Relaxed point defects in MnAlSi (Fdd2)

Each is one defect in a periodic cell, named by the atoms that it adds and removes. Nearby atoms may have rearranged, and its site needn't be the most stable one. Unless it was free, the lattice is the bulk crystal's, which may come from another functional.

One interstitial H atom (Al6HMn6Si6, net moment 1 μB), relaxed in r2SCAN with the lattice free:
19
Lattice="4.2572 -0.0107 3.8841 4.2844 -0.038 -3.9139 0.002 6.7226 -11.6732" pbc="T T T"
Mn 4.298 4.547 -11.777
Al 2.148 5.691 -11.135
H 5.347 4.608 -10.453
Mn 6.398 5.667 -9.826
Al 4.241 4.584 -9.026
Si 2.126 5.751 -8.466
Mn 4.309 2.313 -7.879
Al 2.208 3.412 -7.27
Si 4.255 4.609 -6.455
Mn 6.429 3.438 -5.943
Al 4.287 2.333 -5.267
Si 2.143 3.467 -4.557
Mn 4.274 0.085 -3.981
Al 2.148 1.211 -3.316
Si 4.274 2.34 -2.592
Mn 6.401 1.213 -2.048
Al 4.255 0.098 -1.361
Si 2.132 1.201 -0.682
Si 4.268 0.13 1.292
